Relaxed structures: amorphous Ge22Si11S44.9Te22.1

A learned potential made each cell by melting and quenching, and set its density. DFT then relaxed only the atoms.

A cell of the glass (Ge18S36Si9Te18), relaxed in r2SCAN-D3:
81
Lattice="13.6716 0 0 0 13.6716 0 0 0 13.6716" pbc="T T T"
S 3.824 8.548 0.102
Si 0.205 0.651 0.151
Te 9.529 4.574 0.164
Ge 8.246 2.303 0.535
Ge 5.75 5.055 0.578
S 7.073 11.503 0.945
S 6.142 2.777 1.224
Ge 2.616 7.086 1.356
Si 0.436 9.67 1.567
S 1.984 11.156 1.553
S 7.237 8.041 1.788
Ge 11.947 1.826 1.985
Si 10.616 9.459 2.023
S 13.493 0.199 2.189
Te 9.452 1.049 2.513
Ge 8.806 6.54 2.5
S 10.909 7.407 2.471
Si 7.441 10.07 2.472
S 12.408 10.556 2.487
Te 4.159 5.526 2.695
S 1.056 7.979 2.724
S 12.45 3.575 3.297
S 9.316 10.438 3.416
Te 3.993 0.214 3.54
Te 6.561 1.374 3.788
S 5.741 10.154 3.78
Ge 5.376 12.129 4.797
Ge 8.393 5.806 5.15
S 12.067 0.365 5.234
Ge 12.728 2.531 5.255
Te 1.501 11.464 5.299
S 7.146 13.258 5.475
Te 6.141 7.226 5.783
Te 1.555 2.174 5.896
Te 9.1 3.457 5.977
S 9.751 7.274 6.224
Ge 0.315 13.608 6.356
S 2.412 7.639 6.62
S 11.661 10.72 6.812
Te 3.749 11.519 6.88
Te 11.526 3.843 7.127
Si 8.064 8.067 7.248
Ge 4.327 8.597 7.324
S 8.002 10.215 7.316
S 12.779 7.425 7.509
S 6.788 1.956 8.249
Si 1.077 7.709 8.269
Si 12.468 9.394 8.299
Ge 9.94 10.893 8.265
S 4.455 4.306 8.712
S 9.624 12.992 8.827
Te 13.28 13.45 8.831
Ge 5.687 0.026 9.062
S 0.776 9.682 9.095
Te 2.1 0.742 9.558
S 1.352 6.065 9.613
Te 7.798 7.181 9.608
Si 5.787 2.971 9.778
Te 10.264 5.883 9.815
S 10.924 9.56 9.775
Te 4.56 8.24 9.961
Ge 3.543 5.835 10.096
Ge 7.81 12.955 10.292
S 10.046 2.156 10.847
S 4.922 1.375 10.898
Ge 9.099 4.104 11.236
S 6.842 4.118 11.29
S 7.804 10.899 11.251
S 3.183 11.278 11.847
Ge 1.927 13.164 11.824
Ge 8.731 0.814 12.125
Te 3.415 4.44 12.374
S 13.468 12.801 12.359
S 0.413 9.236 13.143
S 10.191 13.019 13.053
Ge 8.819 11.28 13.195
Si 2.373 10.09 13.417
S 2.3 0.94 13.495
S 12.56 2.319 13.545
Te 1.222 5.488 13.518
S 10.082 9.484 13.623

A cell of the glass (Ge18S37Si9Te18), relaxed in r2SCAN-D3:
82
Lattice="13.7253 0 0 0 13.7253 0 0 0 13.7253" pbc="T T T"
Ge 10.389 13.182 0.043
S 9.698 1.589 0.221
Te 3.222 5.145 0.294
S 0.012 7.631 0.316
Te 1.038 3.512 0.365
Ge 7.502 10.696 0.646
Te 4.078 1.399 0.709
S 12.479 13.424 0.736
Te 2.018 11.44 0.903
S 5.721 11.995 1.056
S 9.504 11.55 1.342
Te 13.121 11.158 1.389
Te 10.194 7.092 1.571
Te 11.165 2.384 2.069
Te 6.842 8.828 2.323
Te 9.683 4.528 2.824
S 8.061 0.174 3.254
S 1.421 8.978 3.436
S 0.518 5.694 3.773
Ge 6.258 10.928 4
Te 4.108 6.249 4.322
S 11.526 13.152 4.332
S 6.272 2.973 4.529
Si 1.804 7.203 4.577
S 2.635 2.278 4.684
Ge 9.374 12.949 4.823
Si 7.065 1.032 4.908
S 12.773 2.862 4.925
S 12.071 9.519 5.244
Si 0.488 9.564 5.259
Te 8.703 10.557 5.436
Si 4.577 2.121 5.54
Si 13.471 4.756 5.54
S 5.284 0.097 5.62
Ge 10.702 3.802 5.566
S 0.811 11.612 5.806
Ge 12.29 11.663 5.845
Te 4.599 10.166 5.944
S 7.446 7.373 6.004
Ge 5.211 7.712 6.146
S 11.759 5.715 6.306
S 8.661 0.828 6.354
S 1.276 7.998 6.505
Si 2.198 2.85 6.714
S 1.281 4.726 7.058
S 4.208 2.983 7.443
S 1.041 1.261 7.548
S 7.744 4.335 7.642
S 11.408 12.259 7.77
Ge 7.146 6.46 8.041
Ge 9.788 10.599 8.063
S 4.961 6.814 8.21
Ge 7.432 0.717 8.701
S 8.048 12.057 9.072
Ge 1.509 12.07 9.384
S 9.328 1.843 9.533
Si 8.528 3.801 9.565
S 8.111 7.761 9.617
Si 0.931 1.666 9.658
S 10.23 5.024 9.895
S 13.039 3.04 10.069
S 0.156 13.576 10.44
Te 3.062 2.335 10.731
Te 0.275 10.045 10.748
S 0.971 6.051 10.926
Si 9.334 6.624 10.97
Te 3.984 11.926 11.038
Te 6.557 4.332 11.076
Ge 8.33 12.152 11.306
S 10.915 7.953 11.573
S 10.498 12.497 11.649
Ge 13.669 4.292 11.777
Te 7.121 0.665 11.868
S 7.565 10.22 12.177
Ge 2.27 10.339 12.264
S 3.387 8.383 12.499
S 11.704 4.63 12.814
Ge 1.771 6.915 12.826
Ge 1.923 1.136 12.863
Te 8.027 5.758 12.961
Ge 5.125 13.264 13.057
Ge 11.801 6.772 13.292

A cell of the glass (Ge18S37Si9Te18), relaxed in r2SCAN-D3:
82
Lattice="13.7253 0 0 0 13.7253 0 0 0 13.7253" pbc="T T T"
Si 5.842 0.592 0.207
S 3.754 1.115 0.255
S 7.135 2.303 0.304
S 5.155 7.717 0.275
S 2.368 10.159 0.312
S 11.19 6.921 0.426
Te 10.347 0.035 0.618
Ge 13.173 7.92 0.697
Te 1.489 6.322 1.002
Te 12.292 3.94 1.215
Ge 8.238 0.929 1.701
S 6.618 13.09 1.758
Ge 5.631 4.676 1.98
S 12.911 9.505 2.275
Te 0.326 2.241 2.443
Ge 2.385 9.812 2.592
Te 8.413 4.984 2.928
Te 8.258 7.853 3.002
S 5.138 2.744 3.242
S 4.619 9.927 3.263
S 2 11.918 3.331
Te 11.629 12.63 3.482
S 4.673 5.965 3.79
S 12.684 6.262 3.866
Te 8.448 1.929 4.076
Ge 1.335 5.977 4.055
Si 13.049 8.306 4.053
Si 3.764 11.446 4.446
S 1.497 8.379 4.52
Ge 10.909 1.103 4.665
Si 4.671 4.086 4.794
Te 13.021 2.613 4.918
S 4.868 13.204 4.946
Te 6.85 7.718 5.395
Ge 7.799 5.211 5.472
Te 11.348 9.263 5.598
Te 13.34 12.253 5.687
S 2.918 3.571 5.814
S 6.175 4.002 6.377
S 3.362 10.749 6.441
Te 9.971 4.755 6.738
S 10.196 0.756 6.77
Si 4.03 12.725 6.844
Ge 1.38 7.075 6.913
Ge 10.556 7.259 7.06
S 3.556 6.925 7.324
S 2.378 0.266 7.415
Ge 11.736 13.053 7.541
Te 8.316 8.502 7.616
Te 0.508 4.599 7.76
Ge 3.392 4.647 7.931
S 10.556 11.357 8.443
S 5.294 12.914 8.529
Te 0.322 8.766 8.653
S 13.102 0.463 8.927
Ge 12.01 7.235 9.105
Ge 3.436 0.171 9.33
Te 12.723 4.95 10.086
S 8.3 4.069 10.292
S 9.888 0.652 10.388
S 10.324 7.916 10.445
S 3.867 2.017 10.477
Ge 10.135 12.142 10.475
Si 12 0.436 10.741
S 6.697 7.317 10.803
S 2.584 12.793 11.095
S 8.47 10.914 11.287
S 3.137 7.63 11.375
Si 7.217 5.348 11.545
S 12.042 12.187 11.623
Ge 10.041 4.533 11.764
Si 3.947 0.464 11.968
S 12.85 1.87 12.011
Si 5.026 6.88 12.019
S 5.223 4.75 12.06
S 5.909 13.343 12.056
Ge 11.016 8.437 12.48
S 13.165 9.063 12.512
Ge 10.954 2.459 13.206
S 8.534 5.584 13.198
Te 9.26 10.101 13.387
Ge 3.018 8.125 13.551

A cell of the glass (Ge18S36Si9Te18), relaxed in r2SCAN-D3:
81
Lattice="13.6716 0 0 0 13.6716 0 0 0 13.6716" pbc="T T T"
Ge 0.041 7.853 0.084
S 13.177 5.723 0.406
Ge 11.07 6.503 0.536
S 6.348 0.201 0.619
Ge 7.067 11.714 0.636
S 11.328 3 1.395
S 8.281 8.714 1.399
Te 11.002 10.407 1.644
Te 13.569 11.379 1.586
S 1.888 3.489 1.768
S 7.705 5.267 2.119
Ge 9.188 2.679 2.218
S 5.315 2.841 2.227
Te 1.117 8.996 2.156
Ge 5.254 0.613 2.475
S 10.783 6.685 2.738
Si 8.696 7.101 2.71
S 3.287 13.246 2.74
Ge 7.494 10.42 2.891
Si 3.567 3.726 3.04
Te 4.158 6.171 3.246
Si 11.938 2.789 3.418
S 9.524 11.785 3.387
S 13.444 1.237 3.597
Si 0.983 2.984 3.651
Ge 6.564 5.61 4.056
S 13.148 4.387 4.201
S 10.095 2.5 4.376
S 6.175 13.624 4.416
S 7.821 7.39 4.649
Ge 4.196 12.615 4.704
Te 4.32 10.04 4.766
S 2.74 2.948 4.86
S 11.036 9.069 5.089
Si 10.126 10.928 5.305
S 6.542 4.017 5.544
S 11.415 12.543 5.933
Ge 1.394 11.836 6.343
S 3.162 13.31 6.529
S 8.622 10.568 6.746
Ge 8.5 4.456 6.811
Te 1.68 7.637 6.86
Ge 9.892 8.564 7.14
Te 8.378 1.687 7.359
Ge 4.83 9.82 7.352
S 5.712 7.853 7.721
S 11.976 2.029 7.802
Ge 11.812 11.848 8.018
S 4.83 2.509 8.342
Te 2.313 9.923 8.306
S 0.267 12.778 8.414
S 1.641 2.368 8.537
S 2.369 6.089 8.519
Te 12.094 9.445 8.714
Te 6.183 11.698 8.833
Si 13.58 1.196 8.903
S 7.441 4.807 8.997
Si 10.302 1.538 9.059
Si 6.828 2.821 9.062
Te 11.93 5.841 9.277
Te 10.363 12.851 9.866
Ge 0.658 5.995 9.991
Ge 5.611 8.285 10.057
Ge 4.651 1.314 10.209
Te 3.979 12.507 10.207
Te 8.276 8.464 10.559
Si 1.537 2.579 10.666
S 9.854 2.682 10.736
S 6.721 1.749 10.92
S 13.479 1.341 11.02
Te 5.106 5.88 11.128
Ge 11.547 4.15 11.515
S 1.395 4.516 11.488
Te 1.411 8.195 11.518
Ge 7.414 10.62 11.509
S 3.216 1.939 11.811
Te 9.401 5.389 12.69
S 8.675 11.988 12.705
S 5.703 10.499 12.91
Te 3.599 7.111 13.007
S 11.622 8.605 13.318

A cell of the glass (Ge18S37Si9Te18), relaxed in r2SCAN-D3:
82
Lattice="13.7253 0 0 0 13.7253 0 0 0 13.7253" pbc="T T T"
S 2.696 4.073 0.136
Te 6.413 2.397 0.306
S 0.176 7.857 0.332
Ge 0.423 11.504 0.334
Ge 3.235 11.805 0.333
Ge 4.802 4.457 0.45
S 10.739 6.05 0.76
Te 4.188 0.623 0.939
Si 12.32 4.637 0.871
Ge 11.783 8.026 0.998
S 11.523 2.697 1.223
Te 4.347 9.749 1.446
Ge 7.514 4.709 1.691
Te 7.741 7.779 1.924
S 5.349 5.465 2.331
S 13.581 4.884 2.599
Te 8.67 1.076 2.992
Ge 12.897 2.804 2.99
S 0.788 1.265 3.054
Te 9.143 9.843 3.095
Te 11.555 8.629 3.504
Te 4.442 1.999 3.913
Te 8.577 3.73 3.915
S 12.341 12.252 4.224
Ge 6.695 0.786 4.616
Ge 13.276 0.491 4.748
Te 6.143 12.009 4.828
S 11.953 2.277 4.943
Te 3.372 7.372 5.11
Te 7.496 6.63 5.171
S 1.836 3.946 5.455
S 1.421 10.256 5.475
Si 13.519 11.588 5.882
S 13.393 7.163 6.151
Ge 5.182 5.991 6.3
Te 4.047 3.399 6.384
Ge 1.599 6.007 6.371
S 0.567 13.474 6.57
Te 7.467 2.155 6.743
Si 0.39 9.041 6.904
Te 8.585 8.016 7.216
S 12.439 10.335 7.244
Ge 5.844 11.904 7.39
S 4.954 9.933 7.623
S 4.619 13.721 7.92
S 10.664 0.046 7.989
Ge 8.457 0.326 8.342
S 7.83 11.926 8.415
S 1.571 5.333 8.485
S 1.684 8.861 8.597
Te 5.184 6.534 8.792
Ge 6.577 8.834 8.911
S 8.163 4.57 9.402
Si 1.071 7.08 9.6
Si 11.4 0.649 9.901
Si 4.255 0.024 10.03
S 11.177 2.78 10.046
S 13.49 0.323 10.064
S 12.782 7.16 10.342
S 8.061 1.151 10.417
Si 9.121 2.989 10.488
S 2.562 12.506 10.472
Te 3.958 2.433 10.619
S 4.191 9.513 11.227
S 9.227 7.35 11.323
S 5.694 12.749 11.261
Ge 8.03 5.522 11.412
S 2.132 6.742 11.423
S 10.751 13.153 11.527
Si 3.974 11.568 11.756
Si 12.873 12.912 11.792
S 13.618 10.933 11.877
Te 5.574 6.248 12.199
Ge 0.079 6.565 12.238
S 8.967 3.794 12.485
S 7.391 10.088 12.573
S 13.278 4.453 12.71
Ge 2.407 1.97 12.808
Ge 5.494 8.977 12.966
Ge 8.797 8.486 13.247
S 10.778 9.512 13.405
S 13.463 13.66 13.683

A cell of the glass (Ge18S37Si9Te18), relaxed in r2SCAN-D3:
82
Lattice="13.7253 0 0 0 13.7253 0 0 0 13.7253" pbc="T T T"
S 7.822 9.562 0.267
S 0.299 3.572 0.415
S 5.099 7.823 0.434
S 10.21 12.392 0.539
Si 8.86 3.994 0.647
Ge 1.045 5.618 0.646
S 12.999 10.198 0.633
Te 4.064 2.054 0.746
S 13.549 0.316 0.902
Ge 5.678 10.031 0.991
Ge 0.621 8.51 1.08
S 10.33 2.581 1.332
S 2.999 5.352 1.842
Ge 0.867 12.102 1.783
S 13.407 6.717 2.039
Ge 3.814 7.458 2.163
Te 7.212 4.744 2.382
S 2.296 9.11 2.467
Ge 9.514 12.193 2.65
Ge 2.236 1.953 3.008
S 10.17 10.097 3.183
Te 6.963 2.038 3.272
Ge 9.564 1.974 3.319
Te 7.068 12.579 3.325
Te 3.315 13.187 3.631
S 10.625 0.041 3.834
Te 10.874 5.501 3.93
Te 6.109 9.701 3.929
Te 5.102 7.05 4.332
Ge 8.664 9.46 4.722
S 3.336 3.206 4.802
S 10.448 3.372 4.91
Te 13.64 1.45 5.09
Te 13.419 11.037 5.286
Ge 1.375 13.061 5.331
Te 9.107 6.983 5.562
Si 1.639 3.124 5.977
S 3.181 9.594 6.107
S 0.438 4.893 6.251
Te 8.999 11.153 6.714
S 5.486 0.324 7.084
Ge 1.312 10.27 7.131
Te 11.853 7.996 7.194
S 6.86 3.457 7.483
S 6.336 8.457 7.521
Ge 4.624 9.878 7.79
S 4.049 5.638 7.868
Te 1.959 12.754 8.009
S 1.874 2.653 8.058
Si 0.115 3.875 8.105
S 11.997 2.784 8.176
Ge 4.601 12.386 8.293
Si 6.253 1.716 8.559
Te 9.962 9.416 8.589
Te 0.392 8.513 8.738
Si 5.149 7.214 8.823
Si 5.503 4.413 8.855
S 7.93 0.883 9.562
S 3.944 8.776 9.671
S 4.867 2.651 9.894
Si 11.732 3.963 9.917
S 13.594 5.045 9.856
S 9.996 5.225 9.968
S 6.35 5.973 10.082
S 4.868 12.635 10.469
Ge 7.011 13.174 11.016
S 8.602 11.611 11.071
S 1.337 1.317 11.505
S 13.134 12.341 11.484
S 11.395 2.841 11.669
Si 9.809 4.274 11.867
S 3.006 4.507 11.919
Ge 0.561 10.516 12.312
S 8.023 3.29 12.49
Te 1.378 7.422 12.568
Si 0.631 13.483 12.768
Ge 2.085 2.824 12.964
Ge 8.354 11.572 13.316
S 2.163 12.077 13.421
S 10.024 5.599 13.526
Te 6.54 13.4 13.558
Ge 4.642 4.702 13.711
